Relaxed surfaces of Ca3Mg9Al8Si12O48 (C2)

Miller indices refer to the conventional cell with roughly a = 16.5 Å, b = 11.7 Å, c = 11.6 Å, beta = 134.6°. A slab's termination, or an adsorbate's site, needn't be the most stable one. Unless it was free, the lattice is the bulk crystal's, which may come from another functional.

A (100) slab (16 Al, 6 Ca, 18 Mg, 96 O and 24 Si atoms), relaxed in r2SCAN with the first 67 atoms held:
160
Lattice="11.4976 0 0 0 11.5551 0 0 0 27.6001" pbc="T T F"
O 7.51 0.861 11.529
O 9.74 2.017 11.529
Mg 4.321 4.33 11.837
Al 0.006 7.222 11.832
Al 5.766 7.243 11.816
Al 5.759 1.444 11.9
Al 11.496 1.465 11.916
Si 1.46 4.332 11.881
Si 7.179 4.338 11.86
Mg 10.066 4.369 11.88
Mg 1.444 10.108 11.895
Si 4.304 10.109 11.851
Mg 7.196 10.146 11.852
Si 10.083 10.116 11.871
O 9.752 6.639 12.203
O 7.522 7.794 12.203
O 1.74 0.873 12.36
O 4.011 2.024 12.355
O 6.099 5.46 12.386
O 11.152 8.991 12.405
O 5.357 11.224 12.417
O 0.4 3.227 12.471
O 8.245 3.764 12.967
O 2.534 4.854 13.009
O 3.239 9.6 12.994
O 9.03 10.708 12.978
Mg 8.648 1.419 13.321
Ca 2.88 7.235 13.318
Si 8.645 7.228 13.252
Si 2.874 1.456 13.384
O 0.534 6.86 13.64
O 5.227 7.72 13.605
O 10.925 1.056 13.669
O 6.34 1.781 13.656
O 4.618 3.855 14.221
O 10.403 4.731 14.196
O 6.884 9.777 14.196
O 1.121 10.471 14.214
O 8.094 6.08 14.279
O 9.218 8.377 14.267
O 3.446 0.337 14.429
O 2.283 2.561 14.441
Al 8.644 4.303 14.736
Al 8.649 10.137 14.741
Mg 5.764 0.009 14.771
Si 5.764 2.832 14.771
Mg 0.015 2.889 14.771
Al 2.884 4.303 14.807
Si 0.015 5.789 14.771
Ca 5.764 5.779 14.771
Mg 0.015 8.672 14.771
Si 5.764 8.732 14.771
Al 2.879 10.137 14.802
Si 0.015 11.551 14.771
O 8.082 0.337 15.114
O 9.246 2.561 15.101
O 6.91 3.855 15.322
O 1.126 4.731 15.347
O 3.435 6.08 15.264
O 2.31 8.377 15.276
O 4.645 9.777 15.347
O 10.408 10.471 15.329
O 0.604 1.056 15.874
O 5.188 1.781 15.886
O 10.994 6.86 15.903
O 6.302 7.72 15.938
Si 8.654 1.456 16.159
Si 8.619 7.254 7.46
O 11.046 2.074 7.66
Mg 2.926 7.106 7.738
O 0.934 7.623 7.709
O 6.178 1.065 7.761
O 4.94 6.726 7.793
O 10.338 9.581 8.323
O 6.81 4.667 8.41
O 4.485 10.51 8.406
O 1.196 4.105 8.489
O 7.98 8.404 8.487
O 3.687 2.747 8.574
O 9.037 6.117 8.573
Ca 11.218 0.18 8.67
Mg 5.732 2.735 8.748
Si 0.146 8.65 8.698
Si 5.723 0.03 8.844
Si 0.019 3.001 8.839
Si 5.681 5.762 8.889
Mg 5.79 8.638 9.035
O 1.288 9.894 8.974
Al 2.917 4.202 9.127
Al 8.518 4.353 9.127
Mg 0.23 5.789 9.135
Al 8.659 10.034 9.123
Al 3.034 9.945 9.168
O 3.482 8.27 9.314
O 6.833 10.426 9.335
O 10.361 4.084 9.412
O 2.374 6.054 9.354
O 9.113 0.219 9.464
O 8.058 2.644 9.486
O 4.596 4.829 9.648
O 11.141 7.633 9.927
O 0.543 1.938 10.049
O 6.322 6.879 9.985
O 5.219 0.941 10.133
Ca 2.947 1.516 10.303
Si 8.604 1.449 10.423
Mg 8.489 7.125 10.401
Si 2.903 7.178 10.41
O 2.535 3.765 10.824
O 8.23 5.004 10.795
O 9.004 9.462 10.798
O 3.154 10.634 10.77
O 5.34 9.014 11.208
O 0.439 5.469 11.28
O 1.766 7.867 11.344
O 11.174 11.202 11.296
O 6.114 3.213 11.354
O 4.031 6.676 11.432
Mg 2.924 1.532 16.32
Si 2.87 7.226 16.357
Ca 8.673 7.228 16.52
O 3.276 3.635 16.58
O 9.105 4.761 16.587
O 8.22 9.653 16.572
O 2.51 10.675 16.619
O 9.79 0.99 17.24
O 7.511 1.946 17.249
O 6.12 11.268 17.206
O 5.049 5.564 17.271
O 1.761 6.474 17.256
O 3.993 7.948 17.308
O 11.287 3.159 17.403
Al 0.095 1.333 17.528
Al 5.728 1.523 17.526
Mg 4.381 10.009 17.486
Al 5.702 7.304 17.61
Mg 7.345 4.299 17.748
Mg 1.506 4.53 17.748
Al 0.093 7.189 17.662
Si 4.246 4.224 17.831
Si 10.125 4.292 17.826
O 1.063 8.758 17.821
Mg 9.905 10.09 17.765
Si 7.196 10.151 17.778
Si 1.518 10.276 17.906
O 7.12 6.286 18.038
O 10.137 8.161 17.991
O 4.16 0.935 18.137
O 0.123 11.128 18.094
O 1.753 1.597 18.184
O 5.548 3.248 18.166
O 11.128 5.497 18.279
O 6.139 8.994 18.258
O 8.226 10.81 18.843
O 9.054 3.648 18.864
O 3.14 4.519 18.933
O 2.557 10.738 19.104
Si 2.871 0.849 19.151
Ca 8.664 1.453 19.189
O 3.035 1.381 20.622

A (100) slab (16 Al, 6 Ca, 18 Mg, 96 O and 24 Si atoms), relaxed in r2SCAN with the first 75 atoms held:
160
Lattice="11.4976 0 0 0 11.5551 0 0 0 28.5656" pbc="T T F"
O 2.525 3.823 11.703
O 8.232 4.93 11.72
O 9.017 9.542 11.731
O 3.23 10.631 11.689
O 5.365 9.004 12.226
O 6.11 3.214 12.293
O 0.407 5.447 12.28
O 4.025 6.65 12.337
O 1.753 7.802 12.342
O 11.163 11.238 12.312
O 7.51 0.861 12.494
O 9.74 2.017 12.494
Si 1.46 4.332 12.846
Mg 4.321 4.33 12.803
Si 7.179 4.338 12.826
Mg 10.066 4.369 12.845
Al 0.006 7.222 12.798
Al 5.766 7.243 12.781
Si 4.304 10.109 12.817
Mg 7.196 10.146 12.818
Si 10.083 10.116 12.837
Al 5.759 1.444 12.865
Al 11.496 1.465 12.881
Mg 1.444 10.108 12.86
O 9.752 6.639 13.168
O 7.522 7.794 13.169
O 1.74 0.873 13.326
O 4.011 2.024 13.321
O 0.4 3.227 13.437
O 6.099 5.46 13.351
O 11.152 8.991 13.37
O 5.357 11.224 13.383
O 8.245 3.764 13.932
O 9.03 10.708 13.943
O 2.534 4.854 13.974
O 3.239 9.6 13.96
Si 8.645 7.228 14.218
Mg 8.648 1.419 14.286
Si 2.874 1.456 14.349
Ca 2.88 7.235 14.283
O 10.925 1.056 14.634
O 6.34 1.781 14.622
O 0.534 6.86 14.605
O 5.227 7.72 14.57
O 4.618 3.855 15.186
O 10.403 4.731 15.162
O 8.094 6.08 15.245
O 9.218 8.377 15.233
O 6.884 9.777 15.162
O 1.121 10.471 15.179
O 3.446 0.337 15.394
O 2.283 2.561 15.407
Mg 5.764 0.009 15.737
Si 5.764 2.832 15.737
Mg 0.015 2.889 15.737
Al 8.644 4.303 15.701
Si 0.015 5.789 15.737
Ca 5.764 5.779 15.737
Mg 0.015 8.672 15.737
Si 5.764 8.732 15.737
Al 8.649 10.137 15.706
Si 0.015 11.551 15.737
Al 2.884 4.303 15.773
Al 2.879 10.137 15.768
O 8.082 0.337 16.08
O 9.246 2.561 16.067
O 3.435 6.08 16.229
O 2.31 8.377 16.241
O 6.91 3.855 16.287
O 1.126 4.731 16.312
O 4.645 9.777 16.312
O 10.408 10.471 16.294
O 0.604 1.056 16.839
O 5.188 1.781 16.852
O 10.994 6.86 16.869
O 9.633 7.088 7.577
O 6.864 6.756 8.015
Ca 8.618 1.579 8.397
O 10.818 1.922 8.535
Si 8.347 7.27 8.469
O 4.42 6.032 8.607
Mg 2.758 7.084 8.698
O 6.478 1.012 8.791
O 0.768 7.61 8.766
Mg 10.785 6.153 8.977
O 1.172 3.946 9.103
Si 5.921 6.021 9.163
O 7.967 8.681 9.242
O 10.392 9.711 9.349
O 6.693 4.537 9.376
O 4.73 10.441 9.43
Si 11.416 3.021 9.57
O 10.201 4.181 9.729
O 8.781 6.259 9.737
Ca 0.036 0.087 9.797
O 3.973 3.203 9.778
Si 0.064 8.64 9.83
Si 5.841 0.009 9.884
Mg 5.826 2.778 9.943
Al 2.673 4.296 9.965
Al 2.965 10.093 9.984
Al 8.406 4.488 10.05
Mg 5.794 8.818 10.141
Al 8.73 10.072 10.062
O 3.44 8.308 10.202
O 9.145 0.329 10.307
O 2.411 6.021 10.326
O 8.108 2.631 10.388
O 1.182 9.683 10.43
O 6.954 10.529 10.543
O 6.112 6.901 10.59
O 0.402 2.098 10.89
O 10.869 7.625 10.943
O 5.277 1.044 11.036
Ca 2.993 1.575 11.204
Si 2.884 7.204 11.324
Si 8.621 1.45 11.428
Mg 8.84 7.293 11.439
O 6.339 7.67 16.833
Si 8.657 1.45 17.173
Mg 2.871 1.392 17.269
Si 2.887 7.228 17.292
Ca 8.665 7.238 17.328
O 3.432 3.792 17.533
O 9.003 4.896 17.485
O 8.289 9.559 17.488
O 2.366 10.688 17.534
O 9.858 0.981 18.126
O 7.458 1.895 18.141
O 4.014 7.934 18.208
O 1.8 6.528 18.255
O 5.583 5.555 18.382
O 0.227 8.919 18.444
Al 0.07 1.49 18.54
O 11.204 3.421 18.481
Al 0.217 7.139 18.516
Al 5.6 7.339 18.482
O 6.098 11.024 18.507
Al 5.736 1.4 18.551
Mg 7.341 3.856 18.698
Mg 9.985 10.574 18.71
Mg 1.755 4.191 18.833
Si 4.444 4.318 18.798
Si 1.373 10.15 18.825
Mg 4.067 10.277 18.837
Si 9.974 4.524 18.851
Si 7.336 9.925 18.861
O 4.034 0.878 19.008
O 1.774 2.02 18.971
O 5.532 3.142 19.13
O 0.284 11.326 19.158
O 10.714 5.945 19.268
O 6.597 8.501 19.275
O 8.869 4.011 19.844
O 3.356 4.815 19.828
O 2.483 9.668 19.833
O 8.45 10.426 19.851
Si 2.898 1.47 20.136
O 2.47 0.323 21.126
O 3.297 2.68 21.067

A (110) slab (16 Al, 6 Ca, 18 Mg, 96 O and 24 Si atoms), relaxed in r2SCAN with the first 96 atoms held:
160
Lattice="10.0008 0 0 -3.4094 9.4207 0 0 0 33.1409" pbc="T T F"
O -0.449 3.096 11.703
O 5.087 3.847 11.733
O 1.532 9.007 11.732
Mg 5.039 1.71 12.148
Si 6.659 4.065 12.159
Mg -1.715 6.45 12.151
Si -0.036 8.805 12.177
O 3.032 0.934 12.603
O 7.006 2.517 12.58
O 1.833 6.37 12.635
O 4.772 6.502 12.629
O 8.45 0.433 13.221
Si -0.046 3.514 13.233
Ca 3.325 4.671 13.189
Ca 3.292 8.214 13.181
Si -3.387 9.386 13.182
O 1.529 3.084 13.323
O 6.959 5.156 13.345
O -0.349 7.729 13.377
O 6.923 7.814 13.527
O -0.34 5.09 13.571
O 5.892 0.735 14.148
Al 7.494 1.747 14.239
O 4.099 2.731 14.165
Al 5.849 6.42 14.211
Al 0.761 6.463 14.235
O 0.937 0.681 14.338
Al 2.506 1.729 14.261
O -0.951 2.795 14.39
O 4.773 5.056 14.942
O 1.843 7.831 14.968
O 1.931 5.238 15.097
O 4.687 7.661 15.088
O 3.38 0.384 15.239
O 6.612 3.074 15.238
Mg -1.711 8.214 15.238
Si 5.027 3.48 15.279
Mg -1.661 4.682 15.259
Si 1.562 9.412 15.277
O 6.988 6.357 15.704
O -0.349 6.543 15.761
O 7.988 0.911 15.862
O 2.018 2.558 15.89
Mg -0.007 1.752 16.228
Si 1.655 4.113 16.263
Mg 3.284 6.461 16.285
Si 4.948 8.788 16.254
O 0.066 3.94 16.624
O 6.538 8.97 16.621
O 5.339 0.433 16.806
O 4.656 3.037 16.81
Si 6.673 5.856 17.233
Mg 3.347 1.135 17.304
Mg 6.658 2.339 17.281
O 7.598 4.51 17.29
Si -0.04 7.044 17.29
O -0.956 8.403 17.316
O 2.607 4.751 17.437
O 3.968 8.175 17.421
O 5.095 5.572 17.555
O 1.542 7.286 17.663
O 1.335 1.211 18.143
O 8.666 2.3 18.142
Al -0.847 4.114 18.271
Al 4.163 4.091 18.288
Al -2.538 8.813 18.261
Al 2.401 8.831 18.314
O -0.373 5.929 18.449
O 7.065 6.966 18.369
O 6.714 0.933 18.954
O 3.281 2.572 18.963
O 4.238 0.046 19.153
O 5.72 3.493 19.182
O 0.772 3.676 19.186
O 5.839 9.291 19.184
Si 8.294 1.194 19.289
Si 1.697 2.329 19.285
Mg 1.624 5.88 19.332
Ca 4.94 7.056 19.326
O 3.625 5.113 19.819
O 8.207 4.336 19.926
O 2.817 7.846 19.897
O -1.648 8.597 19.927
Mg 4.96 1.779 20.345
Mg -1.696 6.46 20.342
Si 6.639 4.135 20.372
Si -0.075 8.815 20.353
O 8.509 1.7 20.829
O 1.447 1.831 20.823
O 6.298 5.684 20.797
O 0.271 7.267 20.774
Ca -0.001 0.001 21.383
Ca -0.033 3.543 21.375
Si 3.289 4.715 21.376
O 1.715 5.183 21.415
Si 3.22 8.264 21.427
O 6.898 1.56 7.499
O 3.276 2.848 8.495
O 4.374 0.093 8.923
Si 6.855 2.234 8.867
Si 3.411 1.354 9.121
O 5.889 3.601 9.139
O 1.838 0.718 9.41
Mg 6.416 5.429 9.369
O 8.383 2.774 9.473
Al 4.163 3.797 9.928
O 4.652 5.787 9.976
O 2.071 7.116 10.013
Al 2.246 8.908 10.019
O 6.508 1.163 10.171
Al -2.334 8.835 10.306
Al -0.954 4.08 10.373
O 6.566 7.36 10.379
O 3.875 2.054 10.588
O 0.092 5.447 10.609
O 2.546 4.518 10.853
O 4.188 8.434 10.914
O 7.549 4.856 10.977
Si 1.651 5.915 10.968
Si 4.959 7.017 10.995
Ca 1.715 2.337 11.106
O -0.985 8.069 11.074
Mg 8.2 1.153 11.203
O 0.302 0.379 11.603
O 4.803 7.86 21.485
O 3.628 0.521 21.55
O 6.295 3.023 21.57
O 6.236 0.427 21.702
O 3.649 3.146 21.795
Al 7.477 1.719 22.272
Al 2.4 1.805 22.335
O 4.191 5.55 22.445
O -0.896 5.417 22.487
Al 0.729 6.428 22.47
O 2.324 7.465 22.525
O -2.68 7.641 22.617
Al 5.743 6.716 22.712
O 8.479 0.509 23.072
O 1.466 3.101 23.183
O 8.229 3.056 23.242
O 1.764 0.471 23.33
Mg 1.473 9.134 23.274
Mg 4.958 3.962 23.364
O -0.028 7.813 23.417
O 6.527 5.167 23.487
Si 8.082 4.657 23.597
Si -1.619 8.306 23.728
Mg 3.258 6.386 24.114
O 1.321 5.65 24.204
O 4.857 7.566 24.191
Si 1.82 4.004 24.528
Si 4.544 9.241 24.484
O 2.904 9.335 24.517
O 3.437 4.277 24.602
O -1.34 4.695 25.084
Mg -0.399 6.359 25.232
O -1.753 7.74 25.197
Mg -0.652 2.511 25.255
O 8.674 0.716 25.593
O 1.022 3.386 25.733
